Relaxed structures from a DFT study of Ni at the Σ7 (21-30)[0001] symmetric tilt grain boundary in hcp Ru

They can include metastable forms and reference structures, such as a clean host or a free molecule. Learned potentials proposed many of the starting structures, and made any amorphous part.

A periodic cell (NiRu95), relaxed in r2SCAN:
96
Lattice="10.8164 0 0 -5.4082 9.3673 0 0 0 12.787" pbc="T T T"
Ni -0.002 1.56 1.064
Ru 2.693 1.56 1.065
Ru 5.406 1.563 1.064
Ru 8.12 1.56 1.064
Ru -1.348 3.894 1.064
Ru 1.345 3.895 1.065
Ru 4.056 3.903 1.064
Ru 6.757 3.903 1.064
Ru -2.707 6.243 1.064
Ru -0.002 6.248 1.064
Ru 2.704 6.243 1.064
Ru 5.407 6.244 1.064
Ru -4.062 8.595 1.064
Ru -1.351 8.584 1.064
Ru 1.347 8.584 1.064
Ru 4.059 8.595 1.064
Ru 1.334 0.789 3.194
Ru 4.057 0.78 3.193
Ru 6.755 0.781 3.193
Ru 9.477 0.79 3.193
Ru -0.002 3.104 3.193
Ru 2.702 3.123 3.191
Ru 5.406 3.123 3.198
Ru 8.11 3.122 3.19
Ru -1.356 5.466 3.193
Ru 1.351 5.466 3.193
Ru 4.054 5.464 3.198
Ru 6.757 5.464 3.198
Ru -2.705 7.804 3.193
Ru -0.003 7.806 3.197
Ru 2.701 7.804 3.193
Ru 5.406 7.806 3.191
Ru -0.002 1.56 5.328
Ru 2.7 1.557 5.32
Ru 5.407 1.561 5.326
Ru 8.113 1.557 5.321
Ru -1.35 3.902 5.32
Ru 1.346 3.902 5.321
Ru 4.052 3.901 5.326
Ru 6.761 3.901 5.325
Ru -2.706 6.244 5.326
Ru -0.002 6.243 5.325
Ru 2.702 6.244 5.326
Ru 5.406 6.247 5.325
Ru -4.056 8.59 5.321
Ru -1.355 8.586 5.325
Ru 1.351 8.586 5.325
Ru 4.052 8.59 5.321
Ru 1.349 0.781 7.458
Ru 4.052 0.781 7.458
Ru 6.76 0.781 7.458
Ru 9.463 0.781 7.458
Ru -0.002 3.121 7.458
Ru 2.7 3.121 7.458
Ru 5.406 3.122 7.458
Ru 8.111 3.121 7.457
Ru -1.355 5.462 7.458
Ru 1.35 5.462 7.458
Ru 4.053 5.465 7.458
Ru 6.758 5.464 7.458
Ru -2.708 7.807 7.458
Ru -0.003 7.806 7.458
Ru 2.704 7.807 7.458
Ru 5.406 7.807 7.458
Ru -0.002 1.56 9.587
Ru 2.7 1.557 9.595
Ru 5.406 1.56 9.589
Ru 8.113 1.558 9.595
Ru -1.35 3.902 9.595
Ru 1.346 3.902 9.595
Ru 4.052 3.901 9.59
Ru 6.761 3.901 9.59
Ru -2.706 6.244 9.589
Ru -0.002 6.243 9.59
Ru 2.702 6.244 9.589
Ru 5.406 6.247 9.59
Ru -4.056 8.59 9.595
Ru -1.355 8.586 9.59
Ru 1.351 8.586 9.59
Ru 4.052 8.59 9.595
Ru 1.335 0.79 11.721
Ru 4.057 0.78 11.722
Ru 6.755 0.78 11.722
Ru 9.478 0.789 11.722
Ru -0.002 3.104 11.723
Ru 2.702 3.122 11.724
Ru 5.406 3.123 11.717
Ru 8.11 3.123 11.725
Ru -1.356 5.466 11.722
Ru 1.351 5.466 11.722
Ru 4.054 5.464 11.717
Ru 6.757 5.464 11.718
Ru -2.705 7.804 11.722
Ru -0.002 7.806 11.718
Ru 2.701 7.804 11.722
Ru 5.406 7.806 11.724

A periodic cell (NiRu96), relaxed in r2SCAN:
97
Lattice="10.8164 0 0 -5.4082 9.3673 0 0 0 12.787" pbc="T T T"
Ni -5.386 9.35 0.01
Ru 2.723 1.54 1.084
Ru 5.432 1.542 1.075
Ru 8.14 1.54 1.083
Ru -1.324 3.897 1.083
Ru 1.372 3.897 1.082
Ru 4.078 3.886 1.074
Ru 6.784 3.885 1.074
Ru -2.667 6.223 1.081
Ru 0.024 6.226 1.074
Ru 2.714 6.223 1.082
Ru 5.433 6.232 1.083
Ru -1.318 8.557 1.081
Ru 1.366 8.558 1.081
Ru -3.823 8.449 1.249
Ru 0.024 1.784 1.25
Ru 3.871 8.447 1.25
Ru 1.389 0.77 3.222
Ru 4.085 0.765 3.212
Ru 6.778 0.765 3.213
Ru 9.474 0.77 3.221
Ru 2.732 3.108 3.213
Ru 5.431 3.105 3.191
Ru 8.13 3.108 3.212
Ru -1.325 5.449 3.222
Ru 1.37 5.449 3.222
Ru 4.079 5.44 3.212
Ru 6.784 5.44 3.211
Ru 0.023 7.784 3.223
Ru 5.431 7.773 3.221
Ru 0.022 3.155 3.293
Ru -2.637 7.761 3.292
Ru 2.683 7.763 3.293
Ru 0.024 1.54 5.346
Ru 2.733 1.546 5.33
Ru 5.432 1.548 5.336
Ru 8.131 1.546 5.33
Ru -1.339 3.891 5.348
Ru 1.386 3.891 5.347
Ru 4.085 3.882 5.336
Ru 6.779 3.882 5.336
Ru -2.68 6.214 5.348
Ru 2.727 6.215 5.348
Ru 5.432 6.22 5.33
Ru -4.035 8.569 5.345
Ru -1.318 8.574 5.348
Ru 1.365 8.573 5.349
Ru 4.081 8.569 5.345
Ru 0.022 6.226 5.351
Ru 1.373 0.761 7.461
Ru 4.09 0.758 7.457
Ru 6.772 0.757 7.458
Ru 9.49 0.761 7.461
Ru 0.023 3.111 7.476
Ru 2.728 3.116 7.458
Ru 5.432 3.104 7.455
Ru 8.135 3.117 7.458
Ru -1.324 5.448 7.47
Ru 1.37 5.449 7.47
Ru 4.069 5.439 7.459
Ru 6.794 5.439 7.458
Ru -2.676 7.785 7.475
Ru 0.023 7.782 7.47
Ru 2.722 7.785 7.476
Ru 5.431 7.791 7.46
Ru 2.772 1.567 9.514
Ru 8.091 1.569 9.513
Ru 5.432 6.176 9.513
Ru 5.431 1.547 9.583
Ru 0.024 1.558 9.585
Ru -1.329 3.89 9.595
Ru 1.376 3.89 9.594
Ru 4.085 3.881 9.584
Ru 6.78 3.882 9.584
Ru -2.675 6.222 9.594
Ru 0.024 6.226 9.615
Ru 2.723 6.223 9.594
Ru -4.019 8.56 9.584
Ru -1.323 8.565 9.593
Ru 1.37 8.565 9.594
Ru 4.066 8.56 9.585
Ru 1.584 0.882 11.556
Ru 9.278 0.882 11.556
Ru 5.431 7.547 11.557
Ru 4.089 0.772 11.725
Ru 6.773 0.773 11.724
Ru 0.023 3.098 11.723
Ru 2.74 3.107 11.724
Ru 5.431 3.104 11.732
Ru 8.122 3.108 11.724
Ru -1.329 5.445 11.732
Ru 1.377 5.445 11.732
Ru 4.083 5.434 11.724
Ru 6.779 5.433 11.723
Ru -2.685 7.79 11.722
Ru 0.023 7.788 11.731
Ru 2.732 7.79 11.723

A periodic cell (NiRu107), relaxed in r2SCAN with the first 16 atoms held:
108
Lattice="4.2623 7.1544 0 -4.2623 7.1544 0 0 0 24.4834" pbc="T T T"
Ru 1.066 2.713 0.559
Ru -1.065 4.311 0.594
Ru 1.066 9.867 0.559
Ru -1.065 11.465 0.594
Ru -3.196 7.284 0.99
Ru 1.066 7.285 0.99
Ru -1.065 8.839 1.774
Ru 3.197 8.84 1.774
Ru 1.066 2.329 22.514
Ru 1.066 9.484 22.514
Ru -1.065 6.449 23.426
Ru 3.197 6.448 23.426
Ru 1.066 4.989 23.677
Ru 1.066 12.144 23.677
Ru -1.065 8.812 23.876
Ru 3.197 8.812 23.876
Ru 1.066 4.808 2.078
Ru 1.066 11.963 2.077
Ru -1.065 6.297 2.35
Ru 3.196 6.297 2.351
Ru 1.066 2.225 3.137
Ru 1.066 9.379 3.137
Ru -1.066 3.775 3.31
Ru -1.065 10.929 3.31
Ru -3.196 6.835 3.847
Ru 1.066 6.836 3.848
Ru -1.064 8.351 4.298
Ru 3.197 8.351 4.298
Ru 1.066 4.278 4.789
Ru 1.066 11.434 4.787
Ru -1.061 5.821 5.051
Ru 3.194 5.821 5.051
Ru -3.196 8.863 5.757
Ru 1.066 8.857 5.759
Ru -1.064 3.242 6.005
Ru -1.066 10.397 6.005
Ru -3.197 6.322 6.527
Ru 1.065 6.324 6.549
Ru -1.066 7.844 6.944
Ru 3.198 7.844 6.944
Ru 1.066 3.766 7.47
Ru 1.066 10.925 7.464
Ru -1.06 5.302 7.687
Ru -1.07 12.457 7.687
Ru -3.197 8.375 8.43
Ru 1.066 8.362 8.429
Ru -1.071 2.745 8.687
Ru -1.06 9.899 8.688
Ru -3.196 5.819 9.108
Ru 1.067 5.814 9.176
Ru -1.057 7.332 9.603
Ru 3.188 7.332 9.603
Ru 1.066 3.212 10.156
Ru 1.066 10.361 10.181
Ru -1.079 4.797 10.292
Ru -1.052 11.952 10.292
Ru -3.196 7.888 11.238
Ru 1.067 7.821 11.29
Ru -1.079 2.155 11.462
Ru -1.051 9.309 11.462
Ni 1.065 5.325 11.578
Ru -3.197 5.511 11.62
Ru 1.066 2.91 12.824
Ru -1.073 4.479 12.774
Ru 1.066 10.056 12.849
Ru -1.058 11.633 12.774
Ru -1.09 7.073 13.193
Ru 3.22 7.073 13.194
Ru 1.066 5.521 13.919
Ru -3.196 5.502 14.007
Ru -1.064 2.379 14.298
Ru -1.066 9.533 14.298
Ru 1.066 8.031 14.531
Ru -3.196 8.047 14.554
Ru -1.062 4.953 15.346
Ru -1.069 12.108 15.345
Ru 1.066 3.42 15.517
Ru 1.066 10.562 15.535
Ru -1.064 7.493 16.047
Ru 3.197 7.493 16.046
Ru -3.196 5.971 16.513
Ru 1.067 5.967 16.477
Ru -1.063 2.891 17
Ru -1.067 10.045 17
Ru -3.196 8.502 17.256
Ru 1.066 8.497 17.259
Ru -1.06 5.454 17.96
Ru 3.192 5.454 17.96
Ru 1.066 3.919 18.215
Ru 1.066 11.074 18.217
Ru -1.065 7.986 18.741
Ru 3.196 7.986 18.741
Ru 1.066 6.461 19.149
Ru -3.196 6.46 19.153
Ru -1.065 3.385 19.674
Ru -1.066 10.539 19.674
Ru 1.066 1.854 19.898
Ru 1.066 9.006 19.898
Ru -1.065 5.924 20.63
Ru 3.197 5.924 20.631
Ru 1.066 4.394 20.908
Ru 1.066 11.549 20.91
Ru -1.065 8.487 21.337
Ru 3.198 8.487 21.337
Ru -3.196 6.965 21.787
Ru 1.066 6.965 21.785
Ru -1.065 3.907 22.396
Ru -1.065 11.061 22.396

A periodic cell (NiRu107), relaxed in r2SCAN with the first 16 atoms held:
108
Lattice="4.2623 7.1544 0 -4.2623 7.1544 0 0 0 24.4834" pbc="T T T"
Ru 1.066 2.713 0.559
Ru -1.065 4.311 0.594
Ru 1.066 9.867 0.559
Ru -1.065 11.465 0.594
Ru -3.196 7.284 0.99
Ru 1.066 7.285 0.99
Ru -1.065 8.839 1.774
Ru 3.197 8.84 1.774
Ru 1.066 2.329 22.514
Ru 1.066 9.484 22.514
Ru -1.065 6.449 23.426
Ru 3.197 6.448 23.426
Ru 1.066 4.989 23.677
Ru 1.066 12.144 23.677
Ru -1.065 8.812 23.876
Ru 3.197 8.812 23.876
Ru 1.066 4.814 2.075
Ru 1.066 11.968 2.075
Ru -1.065 6.302 2.347
Ru 3.197 6.302 2.347
Ru 1.066 2.238 3.137
Ru 1.066 9.391 3.136
Ru -1.065 3.784 3.31
Ru -1.065 10.939 3.31
Ru -3.196 6.848 3.843
Ru 1.067 6.849 3.846
Ru -1.065 8.369 4.299
Ru 3.198 8.369 4.298
Ru 1.066 4.296 4.787
Ru 1.066 11.452 4.785
Ru -1.064 5.839 5.048
Ru 3.197 5.839 5.048
Ru -3.196 8.886 5.756
Ru 1.066 8.885 5.755
Ru -1.064 3.267 6.004
Ru -1.065 10.421 6.003
Ru -3.196 6.351 6.532
Ru 1.066 6.352 6.535
Ru -1.064 7.875 6.942
Ru 3.197 7.875 6.942
Ru 1.066 3.8 7.462
Ru 1.066 10.954 7.459
Ru -1.06 5.33 7.694
Ru -1.069 12.484 7.694
Ru -3.196 8.408 8.424
Ru 1.066 8.403 8.419
Ru -1.063 2.782 8.691
Ru -1.067 9.936 8.691
Ru -3.196 5.846 9.121
Ru 1.067 5.843 9.159
Ru -1.068 7.368 9.59
Ru 3.2 7.368 9.59
Ru 1.067 3.283 10.181
Ru 1.067 10.432 10.163
Ru -1.065 4.838 10.298
Ru -1.065 11.992 10.298
Ru -3.196 7.912 11.239
Ru 1.067 7.878 11.211
Ru -1.066 2.204 11.445
Ru -1.064 9.359 11.444
Ru -3.197 5.516 11.638
Ru 1.067 5.512 11.71
Ru 1.066 2.909 12.847
Ru -1.072 4.471 12.833
Ru 1.066 10.046 12.827
Ru -1.056 11.625 12.833
Ru -1.085 7.05 13.189
Ru 3.211 7.048 13.19
Ru -3.196 5.485 14.016
Ni 1.065 5.466 14.058
Ru -1.072 2.345 14.294
Ru -1.059 9.499 14.294
Ru -3.197 8.031 14.537
Ru 1.065 7.993 14.53
Ru -1.065 4.915 15.357
Ru -1.066 12.07 15.356
Ru 1.066 3.355 15.542
Ru 1.065 10.512 15.539
Ru -1.06 7.459 16.039
Ru 3.191 7.46 16.038
Ru -3.196 5.95 16.524
Ru 1.066 5.937 16.495
Ru -1.066 2.863 17.007
Ru -1.065 10.017 17.007
Ru -3.196 8.485 17.242
Ru 1.066 8.468 17.25
Ru -1.065 5.432 17.971
Ru 3.196 5.432 17.971
Ru 1.066 3.897 18.214
Ru 1.066 11.05 18.214
Ru -1.068 7.962 18.741
Ru 3.199 7.962 18.741
Ru 1.066 6.436 19.144
Ru -3.196 6.435 19.159
Ru -1.065 3.365 19.676
Ru -1.066 10.519 19.676
Ru 1.066 1.834 19.901
Ru 1.066 8.985 19.9
Ru -1.063 5.912 20.631
Ru 3.195 5.912 20.631
Ru 1.066 4.383 20.909
Ru 1.066 11.538 20.911
Ru -1.064 8.475 21.34
Ru 3.197 8.475 21.339
Ru -3.196 6.957 21.787
Ru 1.066 6.958 21.785
Ru -1.065 3.903 22.399
Ru -1.065 11.057 22.399

A periodic cell (NiRu107), relaxed in r2SCAN with the first 16 atoms held:
108
Lattice="4.2623 7.1544 0 -4.2623 7.1544 0 0 0 24.4834" pbc="T T T"
Ru 1.066 2.713 0.559
Ru -1.065 4.311 0.594
Ru 1.066 9.867 0.559
Ru -1.065 11.465 0.594
Ru -3.196 7.284 0.99
Ru 1.066 7.285 0.99
Ru -1.065 8.839 1.774
Ru 3.197 8.84 1.774
Ru 1.066 2.329 22.514
Ru 1.066 9.484 22.514
Ru -1.065 6.449 23.426
Ru 3.197 6.448 23.426
Ru 1.066 4.989 23.677
Ru 1.066 12.144 23.677
Ru -1.065 8.812 23.876
Ru 3.197 8.812 23.876
Ru 1.066 4.811 2.075
Ru 1.066 11.966 2.075
Ru -1.065 6.301 2.348
Ru 3.197 6.301 2.349
Ru 1.066 2.234 3.135
Ru 1.066 9.388 3.135
Ru -1.065 3.781 3.309
Ru -1.065 10.935 3.311
Ru -3.196 6.846 3.842
Ru 1.066 6.846 3.843
Ru -1.064 8.364 4.295
Ru 3.198 8.364 4.296
Ru 1.067 4.291 4.786
Ru 1.066 11.446 4.786
Ru -1.065 5.837 5.046
Ru 3.198 5.834 5.045
Ru -3.196 8.878 5.752
Ru 1.066 8.878 5.753
Ru -1.065 3.259 6.003
Ru -1.065 10.415 6.003
Ru -3.2 6.341 6.532
Ru 1.069 6.341 6.532
Ru -1.065 7.867 6.938
Ru 3.197 7.867 6.941
Ru 1.066 3.791 7.461
Ru 1.066 10.945 7.461
Ru -1.065 5.321 7.683
Ru -1.065 12.471 7.703
Ru -3.199 8.398 8.415
Ru 1.068 8.399 8.415
Ru -1.065 2.772 8.692
Ru -1.065 9.93 8.696
Ru -3.197 5.845 9.125
Ru 1.068 5.844 9.125
Ru -1.065 7.363 9.577
Ru 3.197 7.356 9.588
Ru 1.058 3.247 10.18
Ru 1.075 10.401 10.18
Ru -1.065 4.85 10.289
Ru -1.065 11.961 10.327
Ru -3.187 7.869 11.22
Ru 1.058 7.869 11.221
Ru -1.065 9.341 11.432
Ru -1.065 2.16 11.462
Ru -3.221 5.48 11.643
Ru 1.09 5.479 11.643
Ru 1.072 2.883 12.837
Ru -1.065 4.445 12.797
Ru 1.061 10.037 12.837
Ni -1.064 11.586 12.807
Ru -1.066 7.046 13.217
Ru 3.197 7.027 13.232
Ru -3.18 5.468 14
Ru 1.049 5.469 14
Ru -1.065 2.32 14.282
Ru -1.065 9.516 14.315
Ru -3.19 8.016 14.553
Ru 1.059 8.016 14.553
Ru -1.065 12.076 15.324
Ru -1.065 4.943 15.362
Ru 1.059 3.378 15.526
Ru 1.073 10.533 15.525
Ru -1.065 7.487 16.044
Ru 3.197 7.471 16.038
Ru -3.197 5.957 16.513
Ru 1.067 5.957 16.513
Ru -1.065 2.871 17.003
Ru -1.065 10.027 16.999
Ru -3.201 8.483 17.263
Ru 1.071 8.482 17.263
Ru -1.065 5.436 17.973
Ru 3.197 5.433 17.953
Ru 1.067 3.902 18.217
Ru 1.066 11.057 18.217
Ru -1.066 7.97 18.745
Ru 3.197 7.969 18.749
Ru -3.198 6.446 19.152
Ru 1.068 6.446 19.152
Ru -1.066 3.371 19.675
Ru -1.065 10.529 19.676
Ru 1.067 1.84 19.902
Ru 1.065 8.995 19.902
Ru -1.065 5.919 20.632
Ru 3.197 5.917 20.632
Ru 1.066 4.388 20.91
Ru 1.066 11.543 20.91
Ru -1.064 8.481 21.339
Ru 3.198 8.481 21.339
Ru -3.197 6.96 21.788
Ru 1.066 6.96 21.788
Ru -1.065 3.904 22.398
Ru -1.065 11.058 22.396

A periodic cell (NiRu107), relaxed in r2SCAN with the first 16 atoms held:
108
Lattice="4.2623 7.1544 0 -4.2623 7.1544 0 0 0 24.4834" pbc="T T T"
Ru 1.066 2.713 0.559
Ru -1.065 4.311 0.594
Ru 1.066 9.867 0.559
Ru -1.065 11.465 0.594
Ru -3.196 7.284 0.99
Ru 1.066 7.285 0.99
Ru -1.065 8.839 1.774
Ru 3.197 8.84 1.774
Ru 1.066 2.329 22.514
Ru 1.066 9.484 22.514
Ru -1.065 6.449 23.426
Ru 3.197 6.448 23.426
Ru 1.066 4.989 23.677
Ru 1.066 12.144 23.677
Ru -1.065 8.812 23.876
Ru 3.197 8.812 23.876
Ru 1.066 4.814 2.072
Ru 1.067 11.969 2.072
Ru -1.065 6.302 2.344
Ru 3.197 6.302 2.343
Ru 1.066 2.237 3.133
Ru 1.066 9.392 3.133
Ru -1.065 3.785 3.307
Ru -1.065 10.939 3.307
Ru -3.196 6.849 3.838
Ru 1.066 6.849 3.838
Ru -1.065 8.367 4.293
Ru 3.198 8.367 4.294
Ru 1.066 4.296 4.783
Ru 1.066 11.45 4.783
Ru -1.065 5.839 5.043
Ru 3.197 5.839 5.043
Ru -3.197 8.884 5.748
Ru 1.067 8.884 5.749
Ru -1.065 3.264 5.998
Ru -1.065 10.418 5.998
Ru -3.197 6.35 6.528
Ru 1.066 6.35 6.528
Ru -1.065 7.875 6.934
Ru 3.197 7.874 6.936
Ru 1.065 3.796 7.455
Ru 1.066 10.951 7.455
Ru -1.065 5.328 7.684
Ru -1.065 12.481 7.684
Ru -3.197 8.406 8.412
Ru 1.067 8.405 8.412
Ru -1.065 2.781 8.688
Ru -1.065 9.935 8.688
Ru -3.199 5.843 9.123
Ru 1.069 5.843 9.123
Ru -1.065 7.363 9.566
Ru 3.197 7.362 9.574
Ru 1.064 3.27 10.173
Ru 1.068 10.424 10.173
Ru -1.065 4.841 10.29
Ru -1.065 11.98 10.3
Ru -3.19 7.885 11.195
Ru 1.06 7.885 11.196
Ru -1.065 9.358 11.439
Ru -1.065 2.182 11.452
Ru -3.204 5.515 11.655
Ru 1.073 5.515 11.655
Ru 1.067 2.871 12.844
Ru -1.065 4.466 12.815
Ru 1.065 10.025 12.844
Ru -1.065 11.635 12.855
Ru -1.066 7.047 13.245
Ru 3.197 7.059 13.179
Ru -3.214 5.492 14.045
Ru 1.085 5.493 14.044
Ru -1.065 2.352 14.31
Ru -1.065 9.51 14.318
Ru -3.191 8.026 14.569
Ru 1.06 8.026 14.569
Ru -1.065 4.921 15.377
Ni -1.065 12.066 15.407
Ru 1.067 3.389 15.538
Ru 1.065 10.544 15.539
Ru 3.197 7.447 16.042
Ru -1.065 7.464 16.077
Ru -3.194 5.937 16.524
Ru 1.063 5.936 16.523
Ru -1.065 2.84 16.997
Ru -1.065 10.015 17.009
Ru -3.201 8.47 17.268
Ru 1.071 8.47 17.268
Ru -1.065 5.442 17.979
Ru 3.197 5.432 17.968
Ru 1.061 3.898 18.224
Ru 1.072 11.053 18.223
Ru -1.066 7.985 18.737
Ru 3.197 7.963 18.746
Ru -3.194 6.448 19.16
Ru 1.064 6.448 19.16
Ru -1.065 3.367 19.679
Ru -1.065 10.522 19.678
Ru 1.063 1.838 19.907
Ru 1.069 8.992 19.907
Ru -1.065 5.909 20.641
Ru 3.197 5.909 20.618
Ru 1.065 4.383 20.911
Ru 1.067 11.537 20.911
Ru -1.065 8.471 21.343
Ru 3.198 8.471 21.343
Ru -3.197 6.955 21.791
Ru 1.067 6.955 21.791
Ru -1.065 3.901 22.399
Ru -1.065 11.059 22.397

A periodic cell (NiRu107), relaxed in r2SCAN with the first 16 atoms held:
108
Lattice="4.2623 7.1544 0 -4.2623 7.1544 0 0 0 24.4834" pbc="T T T"
Ru 1.066 2.713 0.559
Ru -1.065 4.311 0.594
Ru 1.066 9.867 0.559
Ru -1.065 11.465 0.594
Ru -3.196 7.284 0.99
Ru 1.066 7.285 0.99
Ru -1.065 8.839 1.774
Ru 3.197 8.84 1.774
Ru 1.066 2.329 22.514
Ru 1.066 9.484 22.514
Ru -1.065 6.449 23.426
Ru 3.197 6.448 23.426
Ru 1.066 4.989 23.677
Ru 1.066 12.144 23.677
Ru -1.065 8.812 23.876
Ru 3.197 8.812 23.876
Ru 1.066 4.81 2.076
Ru 1.066 11.967 2.071
Ru -1.063 6.299 2.346
Ru 3.195 6.299 2.346
Ru 1.066 2.231 3.133
Ru 1.066 9.379 3.131
Ru -1.066 3.778 3.304
Ru -1.064 10.933 3.304
Ru -3.196 6.838 3.838
Ru 1.066 6.838 3.857
Ru -1.068 8.359 4.294
Ru 3.2 8.359 4.294
Ru 1.066 4.287 4.782
Ru 1.066 11.442 4.781
Ru -1.066 5.83 5.04
Ru 3.198 5.83 5.04
Ru -3.196 8.888 5.761
Ru 1.066 8.872 5.751
Ru -1.065 3.255 5.992
Ru -1.065 10.409 5.992
Ru -3.196 6.338 6.515
Ru 1.066 6.335 6.529
Ru -1.065 7.858 6.933
Ru 3.197 7.858 6.933
Ru 1.066 10.924 7.45
Ru 1.066 3.776 7.454
Ru -1.065 5.316 7.683
Ru -1.065 12.47 7.682
Ru -3.196 8.397 8.415
Ru 1.066 8.38 8.414
Ru -1.069 2.769 8.678
Ru -1.062 9.924 8.678
Ru -3.196 5.836 9.099
Ni 1.067 5.835 9.069
Ru -1.063 7.335 9.555
Ru 3.195 7.335 9.555
Ru 1.066 3.265 10.154
Ru 1.066 10.419 10.161
Ru -1.067 4.839 10.25
Ru -1.064 11.994 10.25
Ru -3.196 7.883 11.173
Ru 1.065 7.885 11.179
Ru -1.061 2.177 11.435
Ru -1.07 9.332 11.434
Ru -3.197 5.506 11.622
Ru 1.065 5.55 11.572
Ru 1.066 2.869 12.834
Ru -1.062 4.465 12.782
Ru 1.066 10.016 12.828
Ru -1.068 11.619 12.782
Ru -1.084 7.047 13.213
Ru 3.215 7.046 13.215
Ru -3.196 5.483 14.005
Ru 1.066 5.479 13.977
Ru -1.065 2.36 14.303
Ru -1.064 9.514 14.303
Ru -3.196 8.029 14.571
Ru 1.066 8.02 14.568
Ru -1.061 4.934 15.355
Ru -1.069 12.089 15.355
Ru 1.066 3.389 15.533
Ru 1.066 10.542 15.536
Ru -1.065 7.477 16.062
Ru 3.197 7.477 16.062
Ru -3.196 5.957 16.519
Ru 1.066 5.959 16.512
Ru -1.064 2.876 17.008
Ru -1.065 10.03 17.008
Ru -3.196 8.487 17.266
Ru 1.066 8.486 17.265
Ru -1.064 5.442 17.972
Ru 3.197 5.442 17.972
Ru 1.066 3.908 18.223
Ru 1.067 11.062 18.224
Ru -1.065 7.975 18.75
Ru 3.197 7.975 18.75
Ru -3.196 6.45 19.158
Ru 1.066 6.45 19.157
Ru -1.066 3.375 19.68
Ru -1.065 10.529 19.68
Ru 1.066 1.845 19.905
Ru 1.066 8.998 19.905
Ru -1.065 5.918 20.636
Ru 3.197 5.918 20.636
Ru 1.066 4.389 20.913
Ru 1.066 11.543 20.913
Ru -1.065 8.48 21.342
Ru 3.198 8.48 21.342
Ru -3.196 6.961 21.791
Ru 1.066 6.961 21.791
Ru -1.065 3.904 22.399
Ru -1.064 11.058 22.399

A periodic cell (NiRu107), relaxed in r2SCAN with the first 16 atoms held:
108
Lattice="4.2623 7.1544 0 -4.2623 7.1544 0 0 0 24.4834" pbc="T T T"
Ru 1.066 2.713 0.559
Ru -1.065 4.311 0.594
Ru 1.066 9.867 0.559
Ru -1.065 11.465 0.594
Ru -3.196 7.284 0.99
Ru 1.066 7.285 0.99
Ru -1.065 8.839 1.774
Ru 3.197 8.84 1.774
Ru 1.066 2.329 22.514
Ru 1.066 9.484 22.514
Ru -1.065 6.449 23.426
Ru 3.197 6.448 23.426
Ru 1.066 4.989 23.677
Ru 1.066 12.144 23.677
Ru -1.065 8.812 23.876
Ru 3.197 8.812 23.876
Ru 1.066 4.811 2.074
Ru 1.066 11.965 2.074
Ru -1.065 6.3 2.347
Ru 3.197 6.299 2.348
Ru 1.067 2.225 3.133
Ru 1.065 9.38 3.133
Ru -1.065 3.777 3.309
Ru -1.065 10.933 3.308
Ru -3.197 6.837 3.845
Ru 1.067 6.837 3.845
Ru -1.065 8.353 4.295
Ru 3.198 8.351 4.293
Ru 1.067 4.282 4.784
Ru 1.066 11.436 4.785
Ru -1.065 5.822 5.038
Ru 3.198 5.821 5.054
Ru -3.199 8.87 5.748
Ru 1.07 8.87 5.748
Ru -1.065 3.25 6
Ru -1.065 10.406 6.003
Ru -3.197 6.336 6.527
Ru 1.066 6.336 6.527
Ru -1.065 7.873 6.948
Ru 3.197 7.857 6.944
Ru 1.061 3.779 7.459
Ru 1.071 10.933 7.459
Ru -1.065 5.32 7.677
Ru -1.065 12.462 7.7
Ru -3.196 8.377 8.411
Ru 1.066 8.377 8.412
Ru -1.065 2.723 8.696
Ru -1.065 9.902 8.673
Ru -3.191 5.815 9.117
Ru 1.063 5.815 9.117
Ru -1.065 7.337 9.57
Ru 3.197 7.335 9.586
Ru 1.078 3.262 10.165
Ru 1.055 10.416 10.165
Ni -1.065 11.949 10.245
Ru -1.065 4.8 10.263
Ru -3.198 7.889 11.207
Ru 1.068 7.889 11.206
Ru -1.065 2.196 11.434
Ru -1.065 9.325 11.438
Ru -3.216 5.497 11.604
Ru 1.083 5.497 11.604
Ru -1.066 11.627 12.74
Ru 1.059 2.873 12.829
Ru -1.066 4.482 12.791
Ru 1.073 10.027 12.829
Ru -1.066 7.062 13.182
Ru 3.197 7.05 13.219
Ru -3.204 5.493 13.994
Ru 1.074 5.493 13.994
Ru -1.065 2.368 14.3
Ru -1.065 9.527 14.293
Ru -3.197 8.032 14.563
Ru 1.066 8.031 14.563
Ru -1.065 12.091 15.343
Ru -1.065 4.941 15.356
Ru 1.067 3.395 15.53
Ru 1.065 10.55 15.529
Ru -1.065 7.482 16.057
Ru 3.197 7.483 16.06
Ru -3.198 5.962 16.512
Ru 1.068 5.962 16.512
Ru -1.065 2.881 17.003
Ru -1.065 10.035 17.003
Ru -3.196 8.491 17.263
Ru 1.067 8.491 17.263
Ru -1.065 5.446 17.971
Ru 3.197 5.444 17.97
Ru 1.067 3.91 18.221
Ru 1.066 11.065 18.221
Ru -1.065 7.979 18.745
Ru 3.197 7.978 18.747
Ru -3.196 6.454 19.155
Ru 1.066 6.454 19.155
Ru -1.065 3.377 19.679
Ru -1.065 10.531 19.677
Ru 1.066 1.846 19.903
Ru 1.066 9.001 19.903
Ru -1.065 5.92 20.633
Ru 3.197 5.92 20.633
Ru 1.066 4.39 20.911
Ru 1.066 11.545 20.911
Ru -1.065 8.482 21.341
Ru 3.198 8.482 21.341
Ru -3.196 6.962 21.791
Ru 1.066 6.962 21.791
Ru -1.065 3.906 22.398
Ru -1.065 11.059 22.398
